Relaxed surfaces of Pd2MnGe (Fm-3m)

Miller indices refer to the conventional cell with roughly a = 6.2 Å. A slab's termination, or an adsorbate's site, needn't be the most stable one. Unless it was free, the lattice is the bulk crystal's, which may come from another functional.

A (210) slab (6 Ge, 6 Mn and 12 Pd atoms, net moment 26.6 μB), relaxed in RPBE with the first 14 atoms held:
24
Lattice="6.2848 0 0 -3.1424 7.0266 0 0 0 22.0093" pbc="T T F"
Ge 0 6.912 5.968
Mn 3.142 7.009 5.964
Pd -1.58 4.912 6.715
Pd 1.58 4.912 6.715
Mn 3.142 2.705 7.101
Ge 0 2.822 7.247
Pd 1.571 0.703 7.998
Pd 4.714 0.703 7.998
Mn 0 5.621 8.701
Ge 3.142 5.621 8.701
Pd -1.571 3.513 9.403
Pd 1.571 3.513 9.403
Mn 0 1.405 10.106
Ge 3.142 1.405 10.106
Pd -1.576 6.329 10.765
Pd 1.576 6.329 10.765
Mn 3.142 4.149 11.509
Ge 0 4.163 11.57
Pd 1.536 2.032 12.176
Pd 4.749 2.032 12.176
Mn 3.142 0.001 12.944
Ge 3.142 6.967 12.947
Pd -1.589 4.946 13.432
Pd 1.589 4.946 13.432

A (210) slab (6 Ge, 6 Mn and 12 Pd atoms, net moment 26.7 μB), relaxed in RPBE with the first 14 atoms held:
24
Lattice="6.2848 0 0 -3.1424 7.0266 0 0 0 22.0093" pbc="T T F"
Pd -1.569 4.979 6.077
Pd 1.569 4.979 6.077
Mn 3.142 0.056 6.548
Ge 3.142 7.007 6.54
Pd 1.534 2.078 7.348
Pd 4.751 2.078 7.348
Ge 0 4.216 7.998
Mn 3.142 4.216 7.998
Pd -1.571 6.324 8.701
Pd 1.571 6.324 8.701
Mn 0 1.405 9.403
Ge 3.142 1.405 9.403
Pd -1.571 3.513 10.106
Pd 1.571 3.513 10.106
Ge 3.142 5.604 10.814
Mn 0 5.656 10.77
Pd 1.567 0.755 11.521
Pd 4.718 0.755 11.521
Ge 0 2.852 12.269
Mn 3.142 2.743 12.421
Pd -1.562 4.946 12.782
Pd 1.562 4.946 12.782
Ge 0 6.948 13.534
Mn 3.142 7.022 13.542

A (210) slab with O added as an adsorbate (6 Ge, 6 Mn, 1 O and 12 Pd atoms, net moment 25 μB), relaxed in RPBE with the first 14 atoms held:
25
Lattice="6.2848 0 0 -3.1424 7.0266 0 0 0 22.0093" pbc="T T F"
Pd -1.569 4.979 6.077
Pd 1.569 4.979 6.077
Mn 3.142 0.056 6.548
Ge 3.142 7.007 6.54
Pd 1.534 2.078 7.348
Pd 4.751 2.078 7.348
Ge 0 4.216 7.998
Mn 3.142 4.216 7.998
Pd -1.571 6.324 8.701
Pd 1.571 6.324 8.701
Mn 0 1.405 9.403
Ge 3.142 1.405 9.403
Pd -1.571 3.513 10.106
Pd 1.571 3.513 10.106
Mn -0.088 5.706 10.795
Ge 3.13 5.625 10.858
Pd 4.692 0.76 11.407
Pd 1.264 0.653 12.025
Ge -0.079 2.831 12.233
Mn 3.083 2.657 12.327
Pd 1.517 4.815 12.713
Pd -1.59 4.875 12.822
Ge 0.084 6.88 13.464
Mn 2.645 6.889 13.838
O 3.165 6.757 15.354

A (210) slab with O added as an adsorbate (6 Ge, 6 Mn, 1 O and 12 Pd atoms, net moment 25.4 μB), relaxed in RPBE with the first 14 atoms held:
25
Lattice="6.2848 0 0 -3.1424 7.0266 0 0 0 22.0093" pbc="T T F"
Ge 0 6.912 5.968
Mn 3.142 7.009 5.964
Pd -1.58 4.912 6.715
Pd 1.58 4.912 6.715
Mn 3.142 2.705 7.101
Ge 0 2.822 7.247
Pd 1.571 0.703 7.998
Pd 4.714 0.703 7.998
Mn 0 5.621 8.701
Ge 3.142 5.621 8.701
Pd -1.571 3.513 9.403
Pd 1.571 3.513 9.403
Mn 0 1.405 10.106
Ge 3.142 1.405 10.106
Pd -1.538 6.338 10.807
Pd 1.538 6.338 10.807
Ge 0 4.125 11.512
Mn 3.142 4.14 11.51
Pd 1.535 2.041 12.167
Pd 4.75 2.042 12.167
Ge 3.142 6.972 12.879
Mn 3.143 0.062 13.072
Pd -1.586 4.937 13.379
Pd 1.586 4.937 13.379
O 0 6.167 14.539

A (210) slab (6 Ge, 6 Mn and 12 Pd atoms, net moment 26.7 μB), relaxed in RPBE with the first 14 atoms held:
24
Lattice="6.2848 0 0 -3.1424 7.0266 0 0 0 22.0093" pbc="T T F"
Pd -1.569 4.979 6.077
Pd 1.569 4.979 6.077
Mn 3.142 0.056 6.548
Ge 3.142 7.007 6.54
Pd 1.534 2.078 7.348
Pd 4.751 2.078 7.348
Ge 0 4.216 7.998
Mn 3.142 4.216 7.998
Pd -1.571 6.324 8.701
Pd 1.571 6.324 8.701
Mn 0 1.405 9.403
Ge 3.142 1.405 9.403
Pd -1.571 3.513 10.106
Pd 1.571 3.513 10.106
Ge 3.14 5.622 10.815
Mn -0.011 5.667 10.771
Pd 4.697 0.778 11.484
Pd 1.566 0.781 11.575
Ge -0.021 2.872 12.269
Mn 3.162 2.77 12.424
Pd 1.553 4.94 12.774
Pd -1.571 4.999 12.796
Mn 6.203 0.026 13.539
Ge 0.036 6.968 13.543

A (210) slab with CO added as an adsorbate (1 C, 6 Ge, 6 Mn, 1 O and 12 Pd atoms, net moment 25.5 μB), relaxed in RPBE with the first 14 atoms held:
26
Lattice="6.2848 0 0 -3.1424 7.0266 0 0 0 22.0093" pbc="T T F"
Pd -1.569 4.979 6.077
Pd 1.569 4.979 6.077
Mn 3.142 0.056 6.548
Ge 3.142 7.007 6.54
Pd 1.534 2.078 7.348
Pd 4.751 2.078 7.348
Ge 0 4.216 7.998
Mn 3.142 4.216 7.998
Pd -1.571 6.324 8.701
Pd 1.571 6.324 8.701
Mn 0 1.405 9.403
Ge 3.142 1.405 9.403
Pd -1.571 3.513 10.106
Pd 1.571 3.513 10.106
Mn 0 5.596 10.831
Ge 3.142 5.631 10.773
Pd 1.627 0.749 11.428
Pd 4.658 0.749 11.428
Ge 0 2.931 12.255
Mn 3.142 2.765 12.487
Pd -1.679 5.084 12.889
Pd 1.679 5.084 12.889
Ge 3.142 0.042 13.487
Mn 0 0.399 13.456
C 3.142 3.795 14.184
O 3.142 3.902 15.362

A (210) slab with CO added as an adsorbate (1 C, 6 Ge, 6 Mn, 1 O and 12 Pd atoms, net moment 26.3 μB), relaxed in RPBE with the first 14 atoms held:
26
Lattice="6.2848 0 0 -3.1424 7.0266 0 0 0 22.0093" pbc="T T F"
Ge 0 6.912 5.968
Mn 3.142 7.009 5.964
Pd -1.58 4.912 6.715
Pd 1.58 4.912 6.715
Mn 3.142 2.705 7.101
Ge 0 2.822 7.247
Pd 1.571 0.703 7.998
Pd 4.714 0.703 7.998
Mn 0 5.621 8.701
Ge 3.142 5.621 8.701
Pd -1.571 3.513 9.403
Pd 1.571 3.513 9.403
Mn 0 1.405 10.106
Ge 3.142 1.405 10.106
Pd -1.563 6.324 10.813
Pd 1.563 6.324 10.813
Ge 0 4.185 11.432
Mn 3.142 4.202 11.587
Pd 1.522 2.097 12.14
Pd 4.763 2.097 12.14
Ge 3.142 6.958 12.93
Mn 3.142 0.17 12.967
Pd -1.397 5.011 13.501
Pd 1.397 5.011 13.501
C 0 4.873 15.061
O 0 4.733 16.221
